Relaxed structures: P6/mmm YCu5(0001) on Fm-3m HfB12(111)

1 cell of YCu5(0001) on 1 of HfB12(111), with [2-1-10] along [10-1]; the film is strained by +4.2% and +4.2% in the plane and −3.1% along its normal. The learned potential PET-MAD placed the film on the substrate, for up to three pairs of terminations. DFT then relaxed up to 6 Å on each side of the interface, with the rest of the substrate held and the rest of the film rigid, and the same atoms of each slab alone.

The interface (36 B, 15 Cu, 3 Hf and 3 Y atoms), relaxed in r2SCAN+rVV10:
57
Lattice="5.2068 0 0 -2.6034 4.5093 0 0 0 35.84" pbc="T T F"
B 2.607 0.581 6.702
B 1.802 1.966 6.704
B 3.405 1.969 6.702
Hf 5.2 0.007 7.59
B -0.868 2.506 7.954
B 0.868 2.508 7.952
B 0.001 4.012 7.953
B 1.719 0.025 9.419
B 3.486 0.025 9.421
B 0.879 1.478 9.418
B 4.325 1.479 9.42
B 1.763 3.007 9.42
B 3.441 3.008 9.421
B 0.001 1.986 10.867
B -0.883 3.517 10.868
B 0.884 3.517 10.868
Hf 2.603 1.503 11.543
B 0 1.021 12.226
B -1.719 3.999 12.226
B 1.719 3.999 12.226
B 1.768 0 13.669
B 3.439 0 13.669
B -0.884 1.531 13.669
B 0.884 1.531 13.669
B -1.719 2.978 13.669
B 1.719 2.978 13.669
B 0.881 0.511 15.111
B 4.319 0.512 15.114
B 2.602 3.491 15.111
Hf 0.006 3.003 16.084
B 1.713 0.992 16.484
B 3.492 0.99 16.486
B 2.6 2.53 16.484
B -0.858 1.499 17.974
B 0.865 1.5 17.975
B -1.729 3.01 17.967
B 1.737 3.009 17.975
B -0.868 4.501 17.967
B 0.876 4.503 17.974
Cu -2.6 4.507 19.387
Cu 2.606 1.501 19.478
Y 0.001 3.005 19.919
Cu 1.297 0.745 21.51
Cu 3.915 0.745 21.515
Cu 2.606 3.012 21.51
Cu 2.592 1.509 23.44
Cu -2.589 4.5 23.449
Y 0.002 3.005 23.631
Cu 1.302 0.752 25.417
Cu 3.906 0.752 25.417
Cu 2.604 3.004 25.417
Cu 0 0.001 27.34
Cu 2.604 1.503 27.342
Y -0.001 3.007 27.418
Cu 1.3 0.75 29.211
Cu 3.903 0.751 29.211
Cu 2.601 3.007 29.21

The strained slab of P6/mmm YCu5(0001) alone (15 Cu and 3 Y atoms), relaxed in r2SCAN+rVV10:
18
Lattice="5.2068 0 0 -2.6034 4.5093 0 0 0 23.04" pbc="T T F"
Cu 2.584 1.515 6.695
Cu -2.585 4.496 6.695
Y 0 3.006 6.892
Cu 1.302 0.751 8.635
Cu 3.905 0.751 8.625
Cu 2.603 3.006 8.636
Cu 2.6 1.504 10.588
Y 0 3.006 10.587
Cu -2.6 4.507 10.589
Cu 1.302 0.751 12.533
Cu 3.906 0.752 12.533
Cu 2.604 3.004 12.533
Cu 0.001 0.001 14.456
Cu 2.605 1.503 14.457
Y 0 3.006 14.533
Cu 1.301 0.75 16.327
Cu 3.903 0.75 16.327
Cu 2.601 3.006 16.325

The interface (36 B, 15 Cu, 3 Hf and 3 Y atoms), relaxed in r2SCAN+rVV10:
57
Lattice="5.2068 0 0 -2.6034 4.5093 0 0 0 35.84" pbc="T T F"
B 0.519 1.277 6.689
B -1.231 4.288 6.678
B 4.021 1.313 6.978
B 3.189 2.789 7.003
B 0.443 4.391 7.043
B 1.444 2.669 7.064
B 0.035 1.965 8.307
B -0.87 3.58 8.311
B 0.853 3.489 8.446
Hf 2.595 1.493 9.207
B 0 1.025 9.724
B -1.711 4.015 9.726
B 1.728 3.997 9.764
B 1.768 0 11.19
B 3.439 0 11.19
B -0.884 1.531 11.19
B 0.884 1.531 11.19
B -1.719 2.978 11.19
B 1.719 2.978 11.19
B 0.884 0.51 12.633
B 4.323 0.51 12.633
B 2.603 3.488 12.633
Hf 0 3.006 13.316
B 1.732 0.978 13.995
B 3.499 1 13.99
B 2.593 2.519 13.992
B -0.82 1.496 15.431
B 1.711 3.045 15.434
B -0.896 4.461 15.428
B 0.867 1.502 15.466
B -1.73 3.002 15.455
B 0.862 4.503 15.454
B 2.487 0.469 16.933
B 3.542 1.93 16.933
B 1.744 2.11 16.942
Hf 2.607 4.495 17.258
B -0.755 2.32 18.347
B -0.245 3.993 18.348
B 0.962 2.716 18.357
Cu 3.835 0.635 19.564
Cu 1.234 0.87 19.574
Cu 2.731 3.005 19.58
Y -0.002 3.006 21.099
Cu 0.002 0 21.54
Cu 2.602 1.505 21.512
Cu 1.309 0.753 23.424
Cu 3.907 0.76 23.42
Cu 2.613 3.002 23.424
Y 0.004 3.005 25.273
Cu 2.607 1.502 25.357
Cu -2.599 4.507 25.357
Cu 1.306 0.749 27.297
Cu 3.91 0.749 27.296
Cu 2.606 3.003 27.297
Y 0 3.004 28.955
Cu 0.001 0 29.244
Cu 2.605 1.5 29.243

The strained slab of P6/mmm YCu5(0001) alone (15 Cu and 3 Y atoms), relaxed in r2SCAN+rVV10:
18
Lattice="5.2068 0 0 -2.6034 4.5093 0 0 0 23.04" pbc="T T F"
Cu 1.299 0.746 6.676
Cu 3.902 0.746 6.679
Cu 2.599 3.001 6.676
Y -0.003 3.001 8.403
Cu 2.597 1.5 8.556
Cu 2.603 4.503 8.556
Cu 1.299 0.747 10.49
Cu 3.902 0.746 10.482
Cu 2.601 3.001 10.49
Cu 2.6 1.499 12.438
Y -0.002 3.001 12.355
Cu 2.602 4.504 12.438
Cu 1.3 0.745 14.378
Cu 3.904 0.746 14.377
Cu 2.6 3 14.379
Y -0.006 3.001 16.036
Cu 2.599 1.497 16.325
Cu 2.598 4.506 16.325

The interface (36 B, 15 Cu, 3 Hf and 3 Y atoms), relaxed in r2SCAN+rVV10:
57
Lattice="5.2068 0 0 -2.6034 4.5093 0 0 0 35.84" pbc="T T F"
B 2.607 0.581 6.635
B 1.802 1.966 6.638
B 3.405 1.969 6.636
Hf 5.2 0.007 7.524
B -0.868 2.506 7.888
B 0.868 2.508 7.886
B 0.001 4.012 7.886
B 1.719 0.025 9.352
B 3.486 0.025 9.355
B 0.879 1.478 9.351
B 4.325 1.479 9.354
B 1.763 3.007 9.354
B 3.441 3.008 9.354
B 0.001 1.986 10.8
B -0.883 3.517 10.801
B 0.884 3.517 10.802
Hf 2.603 1.503 11.477
B 0 1.021 12.159
B -1.719 3.999 12.159
B 1.719 3.999 12.159
B 1.768 0 13.603
B 3.439 0 13.603
B -0.884 1.531 13.603
B 0.884 1.531 13.603
B -1.719 2.978 13.603
B 1.719 2.978 13.603
B 2.602 3.506 15.009
B 0.865 0.534 15.079
B 4.315 0.522 15.084
Hf 0.017 2.975 15.617
B 2.599 2.425 16.279
B 1.63 1.029 16.531
B 3.556 1.015 16.527
B 1.625 2.626 17.61
B 3.572 2.631 17.613
B -0.877 4.149 17.799
B 0.869 4.144 17.804
B 0.875 1.097 18.177
B 4.322 1.095 18.169
Cu 2.602 0.489 19.547
Cu -1.294 2.728 19.608
Cu 1.301 2.733 19.613
Y 0.001 0.512 21.113
Cu 2.616 1.984 21.535
Cu -0.009 3.513 21.535
Cu 1.302 2.746 23.44
Cu 2.601 0.495 23.453
Cu -1.3 2.747 23.451
Y 0.001 0.496 25.297
Cu 2.605 1.999 25.38
Cu 0 3.503 25.38
Cu 2.603 0.495 27.321
Cu -1.301 2.75 27.32
Cu 1.303 2.751 27.319
Y -0.003 0.496 28.979
Cu 2.601 2.001 29.268
Cu -0.001 3.501 29.267
